Relaxed crystal structures

InAl2N3 (P63mc), relaxed in r2SCAN:
{"group": "P6_3mc", "cell": {"a": 3.238, "c": 15.928}, "sites": [["In", "2b", "1/3", "2/3", 0], ["Al", "2b", "1/3", "2/3", 0.6725], ["Al", "2b", "1/3", "2/3", 0.3263], ["N", "2b", "1/3", "2/3", 0.1374], ["N", "2b", "1/3", "2/3", 0.7907], ["N", "2b", "1/3", "2/3", 0.4433]]}
